Relaxed structures from a DFT study of the aqueous cleavage of the Si-O bond of Si(OH)2-O in the ring Si(OH)2O(Si(OH)2O)3 (a cluster model of SiO2) by HF2⁻; 3 further explicit waters

They can include metastable forms and fragments. Learned potentials proposed many of the starting structures.

The reactants' complex (2 F, 15 H, 15 O and 4 Si atoms, charge -1, singlet), relaxed in B3LYP-D4 in a continuum of water:
36
pbc="F F F"
O 0.101 2.216 2.997
Si -0.203 0.706 2.49
O -0.769 -0.125 3.766
O -1.288 0.687 1.273
Si -1.764 0.836 -0.278
O -2.809 2.072 -0.435
O -2.559 -0.49 -0.774
O -0.438 1.079 -1.193
Si 1.168 1.062 -1.464
O 1.83 2.472 -1.01
O 1.499 0.861 -3.041
O 1.802 -0.203 -0.633
Si 1.749 -1.005 0.783
O 0.8 -2.322 0.651
O 3.221 -1.546 1.219
O 1.17 0.005 1.925
F 0.554 3.727 0.904
F -1.565 4.363 0.228
O -0.802 -2.44 -1.479
O -0.915 -2.69 2.866
O 0.553 -1.611 -3.736
H 0.314 2.866 2.276
H -0.886 -1.093 3.578
H -2.462 2.962 -0.193
H -1.997 -1.258 -1.051
H 1.384 2.977 -0.279
H 1.221 -0.012 -3.412
H 0.213 -2.405 -0.153
H 3.897 -0.907 1.494
H -0.595 4.089 0.532
H -1.164 -3.323 -1.652
H -0.326 -2.177 -2.306
H -0.338 -2.659 2.07
H -1.802 -2.88 2.522
H -0.042 -1.586 -4.504
H 1.247 -2.246 -3.98

The products' complex (2 F, 15 H, 15 O and 4 Si atoms, charge -1, singlet), relaxed in B3LYP-D4 in a continuum of water:
36
pbc="F F F"
O -3.04 -0.242 -0.986
Si -1.805 0.385 -0.102
O -2.393 1.187 1.173
O -0.794 -0.78 0.374
Si 0.28 -1.813 1.01
O 0.686 -2.929 -0.099
O -0.311 -2.599 2.299
O 1.587 -0.941 1.472
Si 2.387 0.462 1.473
O 3.314 0.669 0.159
O 1.393 1.723 1.675
O 0.119 2.841 -3.046
Si 0.369 2.004 -1.668
O 1.478 0.808 -1.825
O 0.943 3.117 -0.63
O -1.036 1.35 -1.161
F 3.428 0.381 2.695
F -0.673 1.463 3.021
O -0.723 -0.836 4.266
O 0.689 -1.651 -2.492
O -1.908 -1.516 -3.225
H -3.706 -0.785 -0.537
H -1.757 1.327 1.944
H 0.736 -2.583 -1.027
H -0.477 -2.018 3.094
H 2.8 0.719 -0.686
H 0.549 1.633 2.254
H 1.189 -0.109 -2.098
H 1.131 2.776 0.277
H -2.404 -1.078 -2.499
H -0.254 2.386 -3.816
H -0.687 0.058 3.827
H -0.257 -1.607 -2.801
H 1.194 -2.025 -3.231
H -0.002 -0.831 4.914
H -2.044 -0.947 -3.998

An intermediate (2 F, 15 H, 15 O and 4 Si atoms, charge -1, singlet), relaxed in B3LYP-D4 in a continuum of water:
36
pbc="F F F"
O -1.995 -0.265 3.279
Si -1.219 -0.466 1.856
O -1.665 -1.932 1.306
O -1.637 0.694 0.8
Si -1.672 1.331 -0.708
O -2.797 0.574 -1.609
O -2.121 2.891 -0.655
O -0.199 1.144 -1.365
Si 1.415 0.955 -1.102
O 1.486 -0.387 -2.425
O 2.476 1.784 -2.065
O 1.886 -0.219 -0.047
Si 1.899 -0.593 1.534
O 2.4 -2.125 1.732
O 2.961 0.304 2.392
O 0.386 -0.393 2.122
F 1.468 2.173 0.13
F 0.259 -2.43 -1.959
O 0.575 -3.589 0.418
O -0.104 4.392 0.337
O -2.202 -2.051 -1.311
H -1.736 0.469 3.855
H -1.953 -2.011 0.354
H -2.703 -0.412 -1.623
H -1.455 3.525 -0.282
H 0.948 -1.27 -2.224
H 2.726 2.654 -1.722
H 1.815 -2.786 1.266
H 2.889 1.269 2.341
H -0.219 -3.237 0.865
H 0.521 -3.192 -0.488
H -0.218 4.625 1.271
H -1.271 -2.227 -1.641
H 0.563 3.674 0.333
H 1.252 -0.099 -3.321
H -2.756 -2.774 -1.643

An intermediate (2 F, 15 H, 15 O and 4 Si atoms, charge -1, singlet), relaxed in B3LYP-D4 in a continuum of water:
36
pbc="F F F"
O -3.483 -0.122 -0.406
Si -2.358 0.929 0.129
O -3.107 2.235 0.765
O -1.474 0.324 1.342
Si -0.307 -0.628 1.981
O -0.689 -2.198 1.771
O -0.248 -0.394 3.593
O 1.116 -0.248 1.317
Si 1.959 0.768 0.311
O 3.349 0.148 -0.372
O 1.424 2.336 0.054
O 1.043 0.246 -1.125
Si -0.086 0.994 -2.028
O 0.494 2.349 -2.741
O -0.552 0.029 -3.257
O -1.387 1.356 -1.105
F 2.905 1.345 1.695
F -0.732 -3.15 -0.694
O -2.348 -1.768 -2.238
O 1.317 -2.26 -1.463
O 1.75 1.35 4.155
H -3.181 -0.768 -1.096
H -3.744 2.715 0.215
H -0.75 -2.559 0.852
H 0.458 0.234 3.897
H 4.128 0.244 0.194
H 1.756 2.982 0.693
H 0.999 2.913 -2.131
H -1.215 -0.666 -3.021
H 2.229 1.349 3.295
H 1.229 -1.236 -1.366
H -1.797 -2.379 -1.683
H 0.351 -2.712 -1.123
H 1.446 -2.455 -2.406
H -2.892 -2.333 -2.807
H 2.395 1.03 4.804

An intermediate (2 F, 15 H, 15 O and 4 Si atoms, charge -1, singlet), relaxed in B3LYP-D4 in a continuum of water:
36
pbc="F F F"
O -3.493 -0.05 -0.445
Si -2.341 0.957 0.108
O -3.046 2.286 0.74
O -1.472 0.32 1.313
Si -0.315 -0.653 1.939
O -0.689 -2.211 1.701
O -0.239 -0.434 3.551
O 1.109 -0.251 1.27
Si 2.001 0.76 0.335
O 3.34 0.103 -0.385
O 1.415 2.26 -0.069
O 1.041 0.168 -1.208
Si -0.117 0.964 -2.107
O 0.527 2.27 -2.832
O -0.616 -0.026 -3.287
O -1.343 1.36 -1.121
F 2.894 1.375 1.67
F -0.912 -3.119 -0.667
O -2.388 -1.749 -2.222
O 1.281 -2.273 -1.616
O 1.697 1.366 4.166
H -3.203 -0.718 -1.122
H -3.7 2.763 0.207
H -0.802 -2.562 0.765
H 0.443 0.216 3.863
H 4.146 0.173 0.146
H 1.671 2.98 0.525
H 1.034 2.846 -2.235
H -1.29 -0.708 -3.022
H 2.203 1.387 3.328
H 1.166 -0.873 -1.39
H -1.842 -2.356 -1.631
H 0.439 -2.676 -1.232
H 2.014 -2.631 -1.091
H -2.939 -2.321 -2.777
H 2.327 1.056 4.834
